Relaxed structures from a DFT study of ZrCp2Me2 adsorbed on hydroxylated α-Al2O3(0001), with 15.3 bridging OH per nm²

They can include metastable forms and reference structures, such as a clean host or a free molecule. Learned potentials proposed many of the starting structures, and made any amorphous part.

The free adsorbate (C12H16Zr), relaxed in r2SCAN+rVV10:
29
C12H16Zr
Zr -0.046 0.132 -0.011
C -0.533 -1.773 1.557
C 0.767 -1.307 1.885
C 0.638 -0.014 2.439
C -0.733 0.322 2.445
C -1.457 -0.766 1.911
H -0.773 -2.734 1.131
H 1.689 -1.851 1.752
H 1.446 0.617 2.774
H -1.152 1.261 2.771
H -2.526 -0.808 1.773
C 1.589 -1.268 -1.311
C 0.297 -1.755 -1.638
C -0.37 -0.754 -2.377
C 0.5 0.35 -2.499
C 1.713 0.031 -1.851
H 2.349 -1.803 -0.764
H -0.099 -2.726 -1.382
H -1.378 -0.811 -2.759
H 0.268 1.289 -2.978
H 2.572 0.676 -1.762
C 1.053 2.099 0.282
H 0.569 2.673 1.079
H 1 2.687 -0.641
H 2.112 2.01 0.547
C -2.108 0.935 -0.527
H -2.871 0.174 -0.723
H -2.042 1.562 -1.422
H -2.475 1.555 0.298

A slab (Al49C12H37O84Zr), relaxed in r2SCAN+rVV10 with the first 35 atoms held:
183
Lattice="12.5758 0 0 -6.2879 10.891 0 0 0 28" pbc="T T F"
Al 0.001 0 5
Al 8.085 1.556 5
Al 3.594 3.112 5
Al -0.897 4.668 5
Al 7.187 6.224 5
Al 2.696 7.78 5
Al -1.796 9.335 5
O 11.002 0.59 5.137
O 1.299 1.069 5.137
O 3.871 1.453 5.137
O 6.511 2.146 5.137
O 9.383 2.625 5.137
O -0.621 3.009 5.137
O 2.019 3.702 5.137
O 4.892 4.181 5.137
O 7.464 4.565 5.137
O -2.472 5.258 5.137
O 0.401 5.737 5.137
O 2.972 6.121 5.137
O 5.612 6.814 5.137
O -4.091 7.293 5.137
O -1.519 7.677 5.137
O 1.121 8.369 5.137
O 3.994 8.848 5.137
O 6.565 9.233 5.137
O -3.37 9.925 5.137
O -0.498 10.404 5.137
O 2.074 10.789 5.137
Al 5.391 1.038 6.002
Al 0.899 2.594 6.002
Al 8.984 4.149 6.002
Al 4.492 5.705 6.002
Al 0.001 7.261 6.002
Al -4.49 8.817 6.002
Al 3.594 10.373 6.002
Al 2.696 0.519 6.281
Al 10.78 2.075 6.28
Al 6.288 3.631 6.281
Al 1.797 5.187 6.281
Al -2.694 6.743 6.281
Al 5.39 8.298 6.281
Al 0.899 9.854 6.281
O 4.276 0.065 7.282
O 6.789 0.559 7.279
O 9.598 0.933 7.279
O -0.216 1.621 7.28
O 2.298 2.114 7.277
O 5.107 2.489 7.279
O 7.868 3.177 7.28
O 10.381 3.672 7.277
O 0.615 4.044 7.278
O 3.378 4.733 7.28
O 5.891 5.227 7.277
O 8.699 5.601 7.279
O -1.115 6.289 7.281
O 1.399 6.783 7.279
O 4.208 7.157 7.279
O 6.97 7.845 7.28
O -3.092 8.338 7.279
O -0.284 8.712 7.28
O 2.479 9.401 7.281
O 4.992 9.894 7.279
O -4.774 10.268 7.279
Al 8.087 1.556 8.148
Al 7.187 6.223 8.15
Al -6.286 10.89 8.15
Al 3.594 3.111 8.15
Al -0.897 4.666 8.151
Al 2.696 7.777 8.153
Al -1.795 9.333 8.153
Al 5.387 1.038 8.612
Al 0.897 2.594 8.611
Al 8.981 4.153 8.61
Al 4.488 5.706 8.611
Al -0.003 7.261 8.613
Al -4.493 8.817 8.612
Al 3.591 10.372 8.611
O 8.361 0.122 9.464
O 11.184 0.477 9.47
O 1.113 0.963 9.465
O 3.87 1.676 9.466
O 6.693 2.033 9.47
O 9.197 2.524 9.464
O -0.626 3.23 9.458
O 2.207 3.59 9.462
O 4.707 4.076 9.465
O 7.46 4.787 9.464
O -2.29 5.144 9.473
O 0.213 5.63 9.463
O 2.97 6.344 9.464
O 5.795 6.702 9.466
O 8.299 7.187 9.465
O -1.521 7.9 9.466
O 1.305 8.258 9.469
O 3.806 8.743 9.468
O 6.562 9.455 9.463
O -3.186 9.813 9.469
O -0.683 10.3 9.468
Al 2.698 0.517 10.389
Al 10.782 2.074 10.383
Al 6.286 3.63 10.388
Al 1.799 5.185 10.39
Al -2.694 6.741 10.393
Al 5.389 8.296 10.389
Al 0.9 9.852 10.386
Al 12.556 0.014 10.719
Al 8.063 1.573 10.714
Al 3.571 3.132 10.72
Al -0.914 4.685 10.721
Al 7.163 6.245 10.718
Al 2.672 7.798 10.727
Al -1.818 9.355 10.726
O 0.631 4.209 11.545
O 6.947 0.444 11.619
O 9.604 1.113 11.572
O -0.414 1.54 11.622
O 2.442 2.002 11.606
H 0.344 2.151 11.623
O 5.113 2.657 11.573
O 7.673 3.101 11.625
O -2.031 3.554 11.623
H 8.419 3.726 11.603
O 3.172 4.653 11.626
O 6.039 5.112 11.608
O 8.701 5.771 11.571
O -1.314 6.208 11.627
O 1.543 6.668 11.605
H -0.557 6.819 11.648
O 4.214 7.324 11.569
O 6.762 7.765 11.626
O -2.945 8.223 11.61
H 7.515 8.379 11.649
O -0.275 8.882 11.57
O 2.272 9.322 11.63
O 5.14 9.781 11.612
O -4.767 10.433 11.567
O -2.221 10.877 11.631
H 4.818 0.602 11.659
H 3.923 5.27 11.65
H 3.031 9.93 11.663
H 7.369 0.128 12.423
H 2.816 1.732 12.447
H -1.62 3.283 12.45
H 1.903 6.374 12.445
H 5.523 9.488 12.443
H 9.73 1.461 12.454
H 5.26 2.94 12.475
H 0.817 4.341 12.476
H 6.421 4.855 12.45
H 8.818 6.034 12.485
H 4.38 7.569 12.479
H -2.575 7.945 12.451
H -0.108 9.136 12.476
H -4.592 10.677 12.475
H 11.245 0.87 13.726
H -2.033 5.395 13.653
H 0.132 2.877 13.842
H 8.405 3.775 13.759
H 8.625 1.301 14.261
H 0.188 4.522 14.538
C -2.617 5.17 14.537
C 8.836 4.309 14.595
C 10.777 0.889 14.703
C -0.034 3.47 14.744
C 9.411 1.124 14.982
H 0.702 3.114 15.482
C -2.376 5.654 15.843
C 11.443 0.719 15.939
Zr 10.617 3.136 15.916
C 8.381 4.277 15.94
H -0.073 0.552 16.064
H -1.563 6.3 16.138
H 7.533 3.719 16.308
C 9.237 1.094 16.39
C 9.221 5.113 16.707
H 8.305 1.23 16.918
C 10.494 0.827 16.978
H 9.147 5.288 17.769
H 10.695 0.746 18.034
C -1.143 3.487 18.011
H -0.766 4.513 18.085
H -0.309 2.804 18.202
H -1.867 3.349 18.82

A slab (Al49C12H37O84Zr), relaxed in r2SCAN+rVV10 with the first 35 atoms held:
183
Lattice="12.5758 0 0 -6.2879 10.891 0 0 0 28" pbc="T T F"
Al 0.001 0 5
Al 8.085 1.556 5
Al 3.594 3.112 5
Al -0.897 4.668 5
Al 7.187 6.224 5
Al 2.696 7.78 5
Al -1.796 9.335 5
O 11.002 0.59 5.137
O 1.299 1.069 5.137
O 3.871 1.453 5.137
O 6.511 2.146 5.137
O 9.383 2.625 5.137
O -0.621 3.009 5.137
O 2.019 3.702 5.137
O 4.892 4.181 5.137
O 7.464 4.565 5.137
O -2.472 5.258 5.137
O 0.401 5.737 5.137
O 2.972 6.121 5.137
O 5.612 6.814 5.137
O -4.091 7.293 5.137
O -1.519 7.677 5.137
O 1.121 8.369 5.137
O 3.994 8.848 5.137
O 6.565 9.233 5.137
O -3.37 9.925 5.137
O -0.498 10.404 5.137
O 2.074 10.789 5.137
Al 5.391 1.038 6.002
Al 0.899 2.594 6.002
Al 8.984 4.149 6.002
Al 4.492 5.705 6.002
Al 0.001 7.261 6.002
Al -4.49 8.817 6.002
Al 3.594 10.373 6.002
Al 2.696 0.519 6.281
Al 10.78 2.075 6.281
Al 6.289 3.631 6.281
Al 1.797 5.187 6.281
Al -2.694 6.743 6.281
Al 5.39 8.298 6.282
Al 0.899 9.854 6.281
O 4.275 0.065 7.28
O 6.789 0.559 7.278
O 9.598 0.933 7.279
O -0.217 1.621 7.281
O 2.297 2.116 7.279
O 5.107 2.489 7.278
O 7.868 3.178 7.28
O 10.382 3.671 7.279
O 0.615 4.044 7.278
O 3.377 4.732 7.281
O 5.89 5.227 7.279
O 8.699 5.601 7.28
O -1.115 6.289 7.281
O 1.398 6.782 7.278
O 4.208 7.156 7.279
O 6.97 7.845 7.282
O -3.093 8.338 7.279
O -0.284 8.712 7.278
O 2.48 9.401 7.279
O 4.992 9.895 7.279
O -4.775 10.268 7.279
Al 8.085 1.555 8.149
Al -0.896 4.667 8.148
Al 3.595 3.11 8.151
Al 7.186 6.222 8.152
Al 2.695 7.778 8.151
Al -1.796 9.333 8.152
Al -6.286 10.89 8.152
Al 5.387 1.037 8.611
Al 0.898 2.595 8.611
Al 8.979 4.151 8.611
Al 4.487 5.706 8.613
Al -0.002 7.262 8.613
Al -4.494 8.817 8.612
Al 3.59 10.372 8.612
O 8.36 0.121 9.464
O 11.183 0.478 9.473
O 1.11 0.963 9.467
O 3.868 1.676 9.459
O 6.694 2.034 9.466
O 9.195 2.521 9.463
O -0.62 3.231 9.464
O 2.2 3.592 9.473
O 4.705 4.075 9.467
O 7.461 4.788 9.466
O -2.291 5.146 9.47
O 0.213 5.63 9.465
O 2.969 6.343 9.464
O 5.795 6.701 9.469
O 8.297 7.188 9.468
O -1.521 7.898 9.466
O 1.306 8.262 9.46
O 3.809 8.744 9.467
O 6.563 9.457 9.466
O -3.187 9.812 9.467
O -0.685 10.298 9.466
Al 2.697 0.517 10.385
Al 10.775 2.073 10.379
Al 6.289 3.629 10.391
Al 1.797 5.187 10.4
Al -2.697 6.741 10.389
Al 5.39 8.297 10.39
Al 0.899 9.851 10.388
Al 12.556 0.02 10.725
Al 8.059 1.574 10.719
Al 3.574 3.13 10.72
Al -0.918 4.687 10.714
Al 7.161 6.242 10.723
Al 2.675 7.8 10.72
Al -1.818 9.356 10.724
O 6.934 0.443 11.606
O 9.6 1.105 11.574
O -0.417 1.551 11.629
O 2.444 1.997 11.594
H 0.334 2.171 11.612
O 5.112 2.652 11.565
O 7.661 3.094 11.629
O -2.043 3.554 11.603
O 0.611 4.222 11.595
O 3.17 4.649 11.633
O 6.038 5.109 11.612
O 8.703 5.768 11.576
O -1.319 6.208 11.632
O 1.535 6.676 11.58
H -0.568 6.827 11.634
O 4.213 7.324 11.568
O 6.764 7.765 11.63
O -2.944 8.222 11.611
H 7.517 8.38 11.648
O -0.278 8.877 11.568
O 2.27 9.319 11.628
O 5.144 9.781 11.616
O -4.768 10.435 11.57
O -2.222 10.876 11.626
H 4.817 0.601 11.654
H 8.411 3.711 11.66
H 3.916 5.273 11.661
H 3.021 9.936 11.658
H 7.318 0.163 12.44
H 2.804 1.716 12.438
H -1.617 3.249 12.407
H 6.429 4.823 12.441
H -2.55 7.945 12.442
H 5.543 9.486 12.438
H 9.721 1.413 12.472
H 5.282 2.881 12.479
H 0.729 4.545 12.492
H 8.837 6.051 12.481
H 1.814 6.465 12.474
H 4.368 7.575 12.478
H -0.102 9.122 12.476
H -4.577 10.673 12.477
H 2.559 3.654 13.666
H -1.781 5.044 13.74
H 0.607 1.816 13.764
H 0.361 6.272 13.93
H 10.801 2.404 14.327
C 2.243 3.111 14.548
H 2.038 5.973 14.479
C 1.208 2.146 14.601
C -1.84 4.601 14.726
C 0.983 5.938 14.764
C -1.833 3.222 15.032
H 0.838 6.688 15.559
C 1.101 1.695 15.944
C 2.76 3.262 15.854
Zr 0.35 4.09 15.935
C -1.895 5.309 15.95
H -1.882 6.384 16.056
H 3.535 3.953 16.152
H 0.408 0.952 16.31
C 10.689 3.08 16.442
C 2.066 2.381 16.714
H 10.677 2.147 16.987
C -1.941 4.374 17.006
H 2.227 2.273 17.775
C 0.842 4.823 18.036
H -1.984 4.604 18.059
H 1.918 5.013 18.116
H 0.316 5.763 18.233
H 0.576 4.13 18.84

A slab (Al49C12H37O84Zr), relaxed in r2SCAN+rVV10 with the first 35 atoms held:
183
Lattice="12.5758 0 0 -6.2879 10.891 0 0 0 28" pbc="T T F"
Al 0.001 0 5
Al 8.085 1.556 5
Al 3.594 3.112 5
Al -0.897 4.668 5
Al 7.187 6.224 5
Al 2.696 7.78 5
Al -1.796 9.335 5
O 11.002 0.59 5.137
O 1.299 1.069 5.137
O 3.871 1.453 5.137
O 6.511 2.146 5.137
O 9.383 2.625 5.137
O -0.621 3.009 5.137
O 2.019 3.702 5.137
O 4.892 4.181 5.137
O 7.464 4.565 5.137
O -2.472 5.258 5.137
O 0.401 5.737 5.137
O 2.972 6.121 5.137
O 5.612 6.814 5.137
O -4.091 7.293 5.137
O -1.519 7.677 5.137
O 1.121 8.369 5.137
O 3.994 8.848 5.137
O 6.565 9.233 5.137
O -3.37 9.925 5.137
O -0.498 10.404 5.137
O 2.074 10.789 5.137
Al 5.391 1.038 6.002
Al 0.899 2.594 6.002
Al 8.984 4.149 6.002
Al 4.492 5.705 6.002
Al 0.001 7.261 6.002
Al -4.49 8.817 6.002
Al 3.594 10.373 6.002
Al 2.696 0.519 6.281
Al 10.781 2.074 6.281
Al 6.288 3.633 6.282
Al 1.797 5.188 6.28
Al -2.694 6.742 6.281
Al 5.391 8.298 6.281
Al 0.898 9.855 6.281
O 4.273 0.069 7.28
O 6.787 0.562 7.279
O 9.597 0.932 7.28
O -0.213 1.617 7.281
O 2.299 2.115 7.282
O 5.102 2.49 7.281
O 7.87 3.177 7.28
O 10.386 3.668 7.277
O 0.616 4.043 7.28
O 3.374 4.738 7.28
O 5.891 5.228 7.275
O 8.704 5.599 7.279
O -1.113 6.288 7.28
O 1.397 6.786 7.278
O 4.207 7.158 7.278
O 6.975 7.842 7.28
O -3.089 8.337 7.277
O -0.286 8.714 7.28
O 2.476 9.404 7.282
O 4.992 9.893 7.275
O -4.773 10.267 7.279
Al 6.29 10.883 8.148
Al 8.083 1.558 8.152
Al 3.592 3.12 8.154
Al -0.895 4.666 8.15
Al 7.191 6.218 8.154
Al 2.695 7.782 8.151
Al -1.798 9.339 8.152
Al 5.385 1.049 8.612
Al 0.906 2.586 8.61
Al 8.986 4.147 8.611
Al 4.49 5.715 8.612
Al -0.001 7.263 8.608
Al -4.489 8.805 8.613
Al 3.586 10.374 8.61
O 8.352 0.136 9.466
O 11.187 0.465 9.466
O 1.114 0.957 9.476
O 3.865 1.674 9.48
O 6.691 2.049 9.472
O 9.209 2.516 9.462
O -0.613 3.205 9.467
O 2.205 3.588 9.473
O 4.706 4.081 9.453
O 7.471 4.795 9.457
O -2.274 5.122 9.471
O 0.214 5.631 9.465
O 2.961 6.362 9.458
O 5.805 6.704 9.459
O 8.315 7.181 9.471
O -1.517 7.883 9.469
O 1.296 8.274 9.471
O 3.807 8.747 9.459
O 6.564 9.444 9.46
O -3.185 9.8 9.466
O -0.7 10.31 9.464
Al 2.701 0.507 10.382
Al 10.787 2.046 10.389
Al 6.294 3.666 10.399
Al 1.805 5.212 10.376
Al -2.672 6.711 10.397
Al 5.391 8.278 10.394
Al 0.883 9.891 10.379
Al 8.077 1.606 10.721
Al 3.611 3.139 10.724
Al -0.893 4.622 10.721
Al 7.187 6.248 10.731
Al 2.682 7.839 10.722
Al -1.815 9.314 10.725
Al 6.263 10.861 10.717
O 4.204 7.329 11.548
O 6.864 0.538 11.598
O 9.598 1.085 11.568
O 2.418 2.053 11.632
O 5.129 2.791 11.637
O 7.682 3.124 11.608
O -2.008 3.507 11.621
H 8.415 3.759 11.649
O 0.663 4.333 11.613
O 3.185 4.692 11.579
O 6.026 5.15 11.572
H 3.95 5.292 11.609
O 8.727 5.746 11.568
O -1.304 6.142 11.636
H -0.45 6.597 11.642
O 1.487 6.757 11.608
O 6.775 7.766 11.625
O -2.918 8.183 11.619
H 7.52 8.389 11.645
O -0.262 9.027 11.616
O 2.266 9.374 11.604
O 5.131 9.754 11.599
H 3.017 9.99 11.638
O -4.757 10.437 11.559
O -2.255 10.842 11.629
H 4.877 0.414 11.688
O -0.433 1.472 11.651
H 0.402 1.953 11.687
H 5.56 1.963 11.872
H 1.093 3.508 11.859
H 0.147 8.192 11.857
H 7.123 0.158 12.444
H 6.228 4.804 12.443
H 9.755 1.339 12.477
H 2.786 1.794 12.483
H -1.62 3.233 12.455
H 8.873 5.998 12.48
H 1.783 6.414 12.46
H 4.367 7.452 12.485
H -2.546 7.967 12.478
H 5.46 9.473 12.455
H -4.568 10.604 12.482
H 2.362 4.233 13.662
H 1.315 8.72 13.754
H 3.703 6.16 13.885
H -0.759 7.012 13.868
H -0.255 4.585 14.032
H 3.561 7.868 14.41
C 1.846 4.176 14.611
C 0.778 8.428 14.646
C 3.442 6.824 14.712
C -0.312 7.53 14.705
C 0.461 4.37 14.812
H 4.181 6.622 15.506
C 2.441 3.959 15.875
Zr 1.551 6.35 15.905
C 1.06 8.853 15.963
H 3.495 3.813 16.059
C -0.714 7.418 16.063
C 0.201 4.26 16.204
H 1.863 9.512 16.257
H -1.53 6.818 16.436
H -0.764 4.346 16.681
C 0.13 8.244 16.837
C 1.426 3.994 16.857
H 1.565 3.864 17.918
H 0.091 8.368 17.907
C 2.386 6.601 18.01
H 2.751 7.627 18.135
H 3.231 5.92 18.155
H 1.675 6.411 18.82

A slab (Al49C12H37O84Zr), relaxed in r2SCAN+rVV10 with the first 35 atoms held:
183
Lattice="12.5758 0 0 -6.2879 10.891 0 0 0 28" pbc="T T F"
Al 0.001 0 5
Al 8.085 1.556 5
Al 3.594 3.112 5
Al -0.897 4.668 5
Al 7.187 6.224 5
Al 2.696 7.78 5
Al -1.796 9.335 5
O 11.002 0.59 5.137
O 1.299 1.069 5.137
O 3.871 1.453 5.137
O 6.511 2.146 5.137
O 9.383 2.625 5.137
O -0.621 3.009 5.137
O 2.019 3.702 5.137
O 4.892 4.181 5.137
O 7.464 4.565 5.137
O -2.472 5.258 5.137
O 0.401 5.737 5.137
O 2.972 6.121 5.137
O 5.612 6.814 5.137
O -4.091 7.293 5.137
O -1.519 7.677 5.137
O 1.121 8.369 5.137
O 3.994 8.848 5.137
O 6.565 9.233 5.137
O -3.37 9.925 5.137
O -0.498 10.404 5.137
O 2.074 10.789 5.137
Al 5.391 1.038 6.002
Al 0.899 2.594 6.002
Al 8.984 4.149 6.002
Al 4.492 5.705 6.002
Al 0.001 7.261 6.002
Al -4.49 8.817 6.002
Al 3.594 10.373 6.002
Al 2.696 0.519 6.281
Al 10.78 2.075 6.281
Al 6.289 3.631 6.281
Al 1.797 5.187 6.281
Al -2.694 6.743 6.281
Al 5.39 8.299 6.281
Al 0.899 9.854 6.28
O 4.275 0.066 7.28
O 6.789 0.559 7.278
O 9.598 0.934 7.28
O -0.216 1.621 7.282
O 2.296 2.116 7.277
O 5.107 2.489 7.279
O 7.869 3.177 7.281
O 10.382 3.67 7.278
O 0.615 4.045 7.279
O 3.377 4.733 7.28
O 5.891 5.227 7.279
O 8.699 5.6 7.279
O -1.114 6.289 7.28
O 1.399 6.783 7.277
O 4.208 7.156 7.279
O 6.969 7.845 7.281
O -3.093 8.338 7.278
O -0.284 8.713 7.279
O 2.478 9.402 7.279
O 4.992 9.895 7.278
O -4.775 10.268 7.28
Al 3.594 3.11 8.149
Al 2.696 7.779 8.15
Al 8.085 1.555 8.151
Al -0.896 4.667 8.151
Al 7.187 6.223 8.151
Al -1.796 9.335 8.151
Al -6.287 10.89 8.153
Al 5.387 1.039 8.612
Al 0.896 2.594 8.612
Al 8.981 4.15 8.61
Al 4.488 5.707 8.612
Al -0.002 7.262 8.611
Al -4.495 8.818 8.611
Al 3.591 10.374 8.611
O 8.36 0.122 9.464
O 11.186 0.478 9.469
O 1.112 0.965 9.469
O 3.863 1.676 9.457
O 6.698 2.034 9.467
O 9.197 2.522 9.47
O -0.621 3.232 9.466
O 2.202 3.591 9.47
O 4.704 4.077 9.466
O 7.461 4.786 9.465
O -2.285 5.144 9.463
O 0.215 5.633 9.466
O 2.968 6.343 9.461
O 5.796 6.7 9.471
O 8.298 7.187 9.463
O -1.521 7.901 9.462
O 1.303 8.258 9.466
O 3.805 8.744 9.462
O 6.563 9.455 9.466
O -3.187 9.812 9.467
O -0.685 10.301 9.467
Al 2.697 0.517 10.388
Al 10.783 2.074 10.387
Al 6.288 3.63 10.384
Al 1.797 5.187 10.389
Al -2.691 6.741 10.381
Al 5.386 8.297 10.392
Al 0.897 9.854 10.386
Al 12.555 0.019 10.726
Al 8.065 1.574 10.722
Al 3.57 3.13 10.717
Al -0.919 4.689 10.721
Al 7.17 6.244 10.722
Al 2.67 7.802 10.719
Al -1.821 9.353 10.724
O 5.118 2.647 11.538
O 6.939 0.448 11.618
H 4.825 0.594 11.644
O 9.606 1.099 11.567
O -0.422 1.542 11.631
O 2.452 2.001 11.615
O 7.668 3.099 11.638
O -2.043 3.556 11.616
H 8.423 3.714 11.626
O 0.622 4.214 11.573
O 3.179 4.654 11.631
O 6.042 5.113 11.613
H 3.926 5.277 11.632
O 8.716 5.761 11.552
O -1.322 6.209 11.625
O 1.551 6.667 11.612
O 4.209 7.335 11.559
O 6.771 7.766 11.63
O -2.948 8.221 11.606
H 7.521 8.387 11.636
O -0.277 8.88 11.566
O 2.269 9.324 11.624
O 5.138 9.78 11.608
H 3.027 9.933 11.647
O -4.767 10.435 11.57
O -2.22 10.876 11.627
H 0.332 2.155 11.654
H -0.572 6.827 11.653
H 7.343 0.142 12.434
H 2.844 1.718 12.445
H -1.632 3.268 12.435
H 6.416 4.82 12.447
H 1.951 6.4 12.444
H -2.581 7.941 12.448
H 5.502 9.489 12.448
H 9.786 1.344 12.474
H 5.284 2.789 12.468
H 0.776 4.495 12.475
H 8.936 5.989 12.455
H 4.339 7.564 12.482
H -0.112 9.124 12.476
H -4.596 10.688 12.476
H 5.028 6.375 13.703
H 4.131 4.005 13.805
H 7.504 7.003 13.757
H 8.406 4.459 13.922
H 6.575 2.821 13.966
C 7.864 6.503 14.648
C 4.61 3.62 14.697
C 8.311 5.162 14.739
C 5.888 3.015 14.783
C 4.855 6.63 14.753
H 5.141 7.675 14.908
H 3.787 6.511 14.963
C 7.895 7.055 15.949
C 4.075 3.683 16.003
Zr 6.131 5.206 15.985
C 6.13 2.7 16.146
C 8.622 4.896 16.099
H 7.575 8.051 16.218
H 3.129 4.128 16.274
H 7.013 2.218 16.537
H 9.002 3.965 16.492
C 8.373 6.071 16.841
C 5.004 3.107 16.896
H 8.498 6.188 17.906
H 4.886 3.019 17.964
C 5.594 5.851 18.094
H 4.514 5.741 18.243
H 5.851 6.908 18.229
H 6.089 5.293 18.895

The free adsorbate (C12H16Zr), relaxed in r2SCAN+rVV10:
29
C12H16Zr
Zr 0.13 0.037 0.039
C -1.236 -2.058 0.3
C -0.895 -1.973 -1.075
C 0.499 -2.165 -1.19
C 1.019 -2.36 0.108
C -0.05 -2.305 1.027
H -2.228 -1.97 0.715
H -1.583 -1.808 -1.89
H 1.071 -2.14 -2.104
H 2.061 -2.495 0.358
H 0.028 -2.406 2.098
C -1.708 1.225 -1.2
C -2.144 1.11 0.146
C -1.316 1.93 0.943
C -0.368 2.544 0.096
C -0.615 2.12 -1.227
H -2.147 0.733 -2.054
H -2.972 0.513 0.495
H -1.378 2.047 2.013
H 0.428 3.202 0.41
H -0.052 2.407 -2.1
C 1.969 0.52 -1.207
H 1.826 0.473 -2.291
H 2.773 -0.179 -0.956
H 2.311 1.533 -0.97
C 1.011 0.324 2.113
H 0.325 0.137 2.944
H 1.372 1.353 2.217
H 1.865 -0.351 2.24
